Relaxed structures from a DFT study of WF6 adsorbed on Ir(111), with a quarter layer of O in fcc hollows (2×2)

They can include metastable forms and reference structures, such as a clean host or a free molecule. Learned potentials proposed many of the starting structures, and made any amorphous part.

A slab (F6Ir64O4W), relaxed in r2SCAN+rVV10 with the first 32 atoms held:
75
Lattice="10.8437 0 0 -5.4218 9.3909 0 0 0 29" pbc="T T F"
Ir 0 1.565 5
Ir 2.711 1.565 5
Ir 5.422 1.565 5
Ir 8.133 1.565 5
Ir -1.355 3.913 5
Ir 1.355 3.913 5
Ir 4.066 3.913 5
Ir 6.777 3.913 5
Ir -2.711 6.261 5
Ir 0 6.261 5
Ir 2.711 6.261 5
Ir 5.422 6.261 5
Ir -4.066 8.608 5
Ir -1.355 8.608 5
Ir 1.355 8.608 5
Ir 4.066 8.608 5
Ir 1.355 0.783 7.213
Ir 4.066 0.783 7.213
Ir 6.777 0.783 7.213
Ir 9.488 0.783 7.213
Ir 0 3.13 7.213
Ir 2.711 3.13 7.213
Ir 5.422 3.13 7.213
Ir 8.133 3.13 7.213
Ir -1.355 5.478 7.213
Ir 1.355 5.478 7.213
Ir 4.066 5.478 7.213
Ir 6.777 5.478 7.213
Ir -2.711 7.826 7.213
Ir 0 7.826 7.213
Ir 2.711 7.826 7.213
Ir 5.422 7.826 7.213
Ir 0.008 0.015 9.404
Ir 8.129 0.01 9.404
Ir 1.357 2.348 9.419
Ir 4.071 2.347 9.376
Ir 6.78 2.346 9.421
Ir -1.357 2.353 9.431
Ir -2.695 4.686 9.401
Ir -0.005 4.689 9.401
Ir 2.715 4.688 9.368
Ir 5.431 4.689 9.374
Ir -4.059 7.045 9.378
Ir -1.352 7.043 9.397
Ir 1.359 7.044 9.377
Ir 4.069 7.032 9.396
Ir -2.711 9.388 9.385
Ir 0.007 9.389 9.382
Ir 4.068 8.564 11.541
Ir 0.025 1.56 11.583
Ir 2.691 1.591 11.624
Ir 5.441 1.589 11.617
Ir 8.118 1.551 11.595
Ir -1.348 3.908 11.585
Ir 1.402 3.886 11.604
Ir 4.071 3.914 11.56
Ir 6.741 3.882 11.61
Ir -2.659 6.311 11.632
Ir -0.054 6.31 11.634
Ir 2.758 6.27 11.631
Ir 5.374 6.282 11.633
Ir -4.093 8.618 11.56
Ir -1.355 8.556 11.638
Ir 1.382 8.611 11.555
O 6.795 5.492 12.847
O 4.067 0.765 12.867
O 1.337 5.489 12.85
O 8.203 1.601 13.587
F -0.07 1.698 13.631
F -1.288 3.811 13.618
W 9.146 2.154 15.004
F 9.931 0.536 15.491
F 8.13 3.637 15.48
F -0.252 2.999 15.791
F 7.981 1.479 16.271

A slab (F6Ir64O4W), relaxed in r2SCAN+rVV10 with the first 32 atoms held:
75
Lattice="10.8437 0 0 -5.4218 9.3909 0 0 0 29" pbc="T T F"
Ir 0 1.565 5
Ir 2.711 1.565 5
Ir 5.422 1.565 5
Ir 8.133 1.565 5
Ir -1.355 3.913 5
Ir 1.355 3.913 5
Ir 4.066 3.913 5
Ir 6.777 3.913 5
Ir -2.711 6.261 5
Ir 0 6.261 5
Ir 2.711 6.261 5
Ir 5.422 6.261 5
Ir -4.066 8.608 5
Ir -1.355 8.608 5
Ir 1.355 8.608 5
Ir 4.066 8.608 5
Ir 1.355 0.783 7.213
Ir 4.066 0.783 7.213
Ir 6.777 0.783 7.213
Ir 9.488 0.783 7.213
Ir 0 3.13 7.213
Ir 2.711 3.13 7.213
Ir 5.422 3.13 7.213
Ir 8.133 3.13 7.213
Ir -1.355 5.478 7.213
Ir 1.355 5.478 7.213
Ir 4.066 5.478 7.213
Ir 6.777 5.478 7.213
Ir -2.711 7.826 7.213
Ir 0 7.826 7.213
Ir 2.711 7.826 7.213
Ir 5.422 7.826 7.213
Ir -1.352 2.349 9.383
Ir 1.359 2.345 9.395
Ir 4.07 2.35 9.388
Ir 6.78 2.346 9.396
Ir -2.702 4.691 9.378
Ir 0.001 4.691 9.383
Ir 2.72 4.69 9.385
Ir 5.422 4.691 9.388
Ir -4.062 7.045 9.382
Ir -1.352 7.041 9.398
Ir 1.359 7.045 9.382
Ir 4.07 7.041 9.396
Ir -5.414 9.386 9.38
Ir -2.711 9.386 9.381
Ir 0.008 9.386 9.378
Ir 2.712 9.387 9.383
Ir 0.057 1.598 11.631
Ir 2.643 1.596 11.628
Ir 5.486 1.595 11.629
Ir 8.072 1.6 11.635
Ir 1.348 3.841 11.626
Ir 6.783 3.841 11.629
Ir -1.355 3.913 11.56
Ir 4.066 3.912 11.571
Ir -2.653 6.295 11.634
Ir -0.066 6.299 11.635
Ir 2.772 6.303 11.632
Ir 5.359 6.303 11.632
Ir -1.356 8.543 11.634
Ir 4.067 8.542 11.633
Ir -4.065 8.607 11.56
Ir 1.356 8.607 11.56
O 4.064 0.792 12.829
O 9.488 0.783 12.832
O 1.357 5.478 12.821
O 6.769 5.475 12.826
F 4.148 3.874 14.085
F 1.693 3.212 14.75
F 2.7 5.499 15.486
W 3.188 3.74 15.692
F 3.707 1.982 15.805
F 4.702 4.254 16.602
F 2.276 3.624 17.278

A slab (Ir64O4), relaxed in r2SCAN+rVV10 with the first 32 atoms held:
68
Lattice="10.8437 0 0 -5.4218 9.3909 0 0 0 25" pbc="T T F"
Ir 0 1.565 5
Ir 2.711 1.565 5
Ir 5.422 1.565 5
Ir 8.133 1.565 5
Ir -1.355 3.913 5
Ir 1.355 3.913 5
Ir 4.066 3.913 5
Ir 6.777 3.913 5
Ir -2.711 6.261 5
Ir 0 6.261 5
Ir 2.711 6.261 5
Ir 5.422 6.261 5
Ir -4.066 8.608 5
Ir -1.355 8.608 5
Ir 1.355 8.608 5
Ir 4.066 8.608 5
Ir 1.355 0.783 7.213
Ir 4.066 0.783 7.213
Ir 6.777 0.783 7.213
Ir 9.488 0.783 7.213
Ir 0 3.13 7.213
Ir 2.711 3.13 7.213
Ir 5.422 3.13 7.213
Ir 8.133 3.13 7.213
Ir -1.355 5.478 7.213
Ir 1.355 5.478 7.213
Ir 4.066 5.478 7.213
Ir 6.777 5.478 7.213
Ir -2.711 7.826 7.213
Ir 0 7.826 7.213
Ir 2.711 7.826 7.213
Ir 5.422 7.826 7.213
Ir 8.129 0.032 9.425
Ir 4.08 2.346 9.378
Ir 9.457 2.333 9.429
Ir 1.368 2.355 9.403
Ir -2.703 4.691 9.381
Ir 0.003 4.688 9.38
Ir 2.717 4.694 9.37
Ir 5.43 4.685 9.378
Ir -4.06 7.045 9.382
Ir -1.351 7.041 9.403
Ir 1.365 7.046 9.379
Ir 4.067 7.03 9.401
Ir -5.417 9.389 9.383
Ir -2.709 9.385 9.382
Ir 0.007 9.388 9.381
Ir 6.798 2.336 9.452
Ir 0.055 1.575 11.548
Ir 4.084 8.56 11.547
Ir 2.673 1.591 11.634
Ir 5.412 1.587 11.609
Ir -1.341 3.912 11.556
Ir 1.374 3.871 11.623
Ir 4.065 3.915 11.561
Ir 6.753 3.913 11.607
Ir -2.664 6.291 11.637
Ir -0.058 6.298 11.645
Ir 2.756 6.27 11.623
Ir 5.379 6.285 11.634
Ir -4.104 8.631 11.566
Ir -1.358 8.555 11.636
Ir 1.366 8.603 11.557
Ir 8.146 1.557 11.683
O 4.048 0.764 12.88
O 1.345 5.487 12.86
O 6.785 5.506 12.878
O 8.248 1.603 13.443

A slab (F6Ir64O4W), relaxed in rev-vdW-DF2 with the first 32 atoms held:
75
Lattice="10.9141 0 0 -5.4571 9.4519 0 0 0 29.1885" pbc="T T F"
Ir 0 1.575 5.033
Ir 2.729 1.575 5.033
Ir 5.457 1.575 5.033
Ir 8.186 1.575 5.033
Ir -1.364 3.938 5.033
Ir 1.364 3.938 5.033
Ir 4.092 3.938 5.033
Ir 6.821 3.938 5.033
Ir -2.729 6.302 5.033
Ir 0 6.302 5.033
Ir 2.729 6.302 5.033
Ir 5.457 6.302 5.033
Ir -4.092 8.664 5.033
Ir -1.364 8.664 5.033
Ir 1.364 8.664 5.033
Ir 4.092 8.664 5.033
Ir 1.364 0.788 7.26
Ir 4.092 0.788 7.26
Ir 6.821 0.788 7.26
Ir 9.55 0.788 7.26
Ir 0 3.15 7.26
Ir 2.729 3.15 7.26
Ir 5.457 3.15 7.26
Ir 8.186 3.15 7.26
Ir -1.364 5.514 7.26
Ir 1.364 5.514 7.26
Ir 4.092 5.514 7.26
Ir 6.821 5.514 7.26
Ir -2.729 7.877 7.26
Ir 0 7.877 7.26
Ir 2.729 7.877 7.26
Ir 5.457 7.877 7.26
Ir 4.096 2.362 9.437
Ir 2.731 4.72 9.43
Ir 5.466 4.72 9.436
Ir -4.087 7.09 9.439
Ir 1.368 7.09 9.438
Ir -2.728 9.45 9.445
Ir 0.006 9.45 9.443
Ir 0.006 0.016 9.464
Ir 8.182 0.012 9.464
Ir -1.367 2.368 9.492
Ir 1.365 2.364 9.483
Ir 6.824 2.362 9.486
Ir -2.712 4.716 9.463
Ir -0.007 4.72 9.462
Ir -1.361 7.09 9.462
Ir 4.096 7.077 9.459
Ir 4.097 3.94 11.635
Ir 4.095 8.621 11.615
Ir -4.12 8.674 11.633
Ir 1.39 8.666 11.628
Ir 0.027 1.568 11.66
Ir 2.713 1.599 11.695
Ir 5.472 1.598 11.688
Ir 8.17 1.559 11.674
Ir -1.356 3.934 11.661
Ir 1.411 3.915 11.675
Ir 6.784 3.913 11.68
Ir -2.682 6.349 11.703
Ir -0.049 6.349 11.706
Ir 2.774 6.312 11.703
Ir 5.413 6.321 11.705
Ir -1.364 8.614 11.71
O 1.347 5.526 12.94
O 6.839 5.529 12.938
O 4.094 0.768 12.956
O 8.26 1.611 13.672
F -0.059 1.706 13.724
F -1.29 3.84 13.708
W 9.196 2.154 15.11
F 9.979 0.512 15.575
F 8.165 3.649 15.571
F -0.267 2.998 15.919
F 8.027 1.476 16.39

A slab (F6Ir64O4W), relaxed in vdW-DF2 with the first 32 atoms held:
75
Lattice="11.2731 0 0 -5.6365 9.7628 0 0 0 30.1484" pbc="T T F"
Ir 0 1.627 5.198
Ir 2.818 1.627 5.198
Ir 5.637 1.627 5.198
Ir 8.455 1.627 5.198
Ir -1.409 4.068 5.198
Ir 1.409 4.068 5.198
Ir 4.227 4.068 5.198
Ir 7.045 4.068 5.198
Ir -2.818 6.509 5.198
Ir 0 6.509 5.198
Ir 2.818 6.509 5.198
Ir 5.637 6.509 5.198
Ir -4.227 8.949 5.198
Ir -1.409 8.949 5.198
Ir 1.409 8.949 5.198
Ir 4.227 8.949 5.198
Ir 1.409 0.814 7.499
Ir 4.227 0.814 7.499
Ir 7.045 0.814 7.499
Ir 9.864 0.814 7.499
Ir 0 3.254 7.499
Ir 2.818 3.254 7.499
Ir 5.637 3.254 7.499
Ir 8.455 3.254 7.499
Ir -1.409 5.695 7.499
Ir 1.409 5.695 7.499
Ir 4.227 5.695 7.499
Ir 7.045 5.695 7.499
Ir -2.818 8.136 7.499
Ir 0 8.136 7.499
Ir 2.818 8.136 7.499
Ir 5.637 8.136 7.499
Ir 2.819 -0.001 9.745
Ir 4.23 2.44 9.738
Ir 2.82 4.871 9.732
Ir 5.649 4.874 9.739
Ir -4.221 7.321 9.74
Ir 1.41 7.321 9.739
Ir 0.006 9.761 9.741
Ir 0.008 0.02 9.764
Ir 8.448 0.017 9.764
Ir 1.408 2.444 9.79
Ir 7.046 2.441 9.789
Ir -1.415 2.452 9.796
Ir -2.8 4.871 9.77
Ir -0.009 4.878 9.771
Ir -1.409 7.325 9.773
Ir 4.227 7.305 9.762
Ir 0.031 1.618 12.036
Ir -1.4 4.065 12.032
Ir 4.233 4.074 12.009
Ir 4.228 8.906 11.989
Ir -4.262 8.962 12.004
Ir 1.44 8.951 12
Ir 8.428 1.607 12.056
Ir 2.759 1.677 12.101
Ir 5.689 1.672 12.094
Ir 1.467 3.989 12.077
Ir 6.999 3.977 12.084
Ir -2.728 6.596 12.115
Ir -0.099 6.597 12.115
Ir 2.909 6.554 12.112
Ir 5.537 6.57 12.114
Ir -1.41 8.874 12.119
O 1.383 5.712 13.244
O 7.063 5.708 13.231
O 4.226 0.803 13.295
O 8.54 1.651 14.122
F -1.332 3.953 14.126
F -0.088 1.769 14.162
W 9.489 2.204 15.569
F 10.275 0.522 16.019
F 8.415 3.722 15.992
F -0.326 3.072 16.412
F 8.336 1.54 16.914

A slab (Ir64O4), relaxed in vdW-DF2 with the first 32 atoms held:
68
Lattice="11.2731 0 0 -5.6365 9.7628 0 0 0 30.1484" pbc="T T F"
Ir 0 1.627 5.198
Ir 2.818 1.627 5.198
Ir 5.637 1.627 5.198
Ir 8.455 1.627 5.198
Ir -1.409 4.068 5.198
Ir 1.409 4.068 5.198
Ir 4.227 4.068 5.198
Ir 7.045 4.068 5.198
Ir -2.818 6.509 5.198
Ir 0 6.509 5.198
Ir 2.818 6.509 5.198
Ir 5.637 6.509 5.198
Ir -4.227 8.949 5.198
Ir -1.409 8.949 5.198
Ir 1.409 8.949 5.198
Ir 4.227 8.949 5.198
Ir 1.409 0.814 7.499
Ir 4.227 0.814 7.499
Ir 7.045 0.814 7.499
Ir 9.864 0.814 7.499
Ir 0 3.254 7.499
Ir 2.818 3.254 7.499
Ir 5.637 3.254 7.499
Ir 8.455 3.254 7.499
Ir -1.409 5.695 7.499
Ir 1.409 5.695 7.499
Ir 4.227 5.695 7.499
Ir 7.045 5.695 7.499
Ir -2.818 8.136 7.499
Ir 0 8.136 7.499
Ir 2.818 8.136 7.499
Ir 5.637 8.136 7.499
Ir 4.244 2.44 9.74
Ir -2.813 4.878 9.745
Ir -0.001 4.875 9.742
Ir 2.822 4.88 9.736
Ir 5.646 4.867 9.74
Ir -4.224 7.321 9.743
Ir 1.414 7.326 9.741
Ir -5.634 9.762 9.738
Ir -2.816 9.761 9.743
Ir 0.005 9.761 9.744
Ir 8.445 0.042 9.794
Ir 7.066 2.428 9.818
Ir 9.821 2.427 9.799
Ir 1.422 2.455 9.768
Ir -1.409 7.323 9.777
Ir 4.222 7.304 9.766
Ir 0.057 1.632 11.997
Ir -1.391 4.075 12.002
Ir 4.216 4.076 12.011
Ir 1.414 8.938 12.002
Ir 4.249 8.901 11.996
Ir -4.274 8.976 12.009
Ir 2.725 1.676 12.121
Ir 5.668 1.692 12.089
Ir 1.419 3.973 12.1
Ir 7.005 4.009 12.087
Ir 2.904 6.55 12.1
Ir -2.74 6.567 12.121
Ir -0.108 6.576 12.126
Ir 5.544 6.57 12.121
Ir -1.42 8.857 12.12
Ir 8.463 1.619 12.188
O 4.211 0.799 13.287
O 1.391 5.707 13.261
O 7.051 5.718 13.281
O 8.591 1.609 13.985
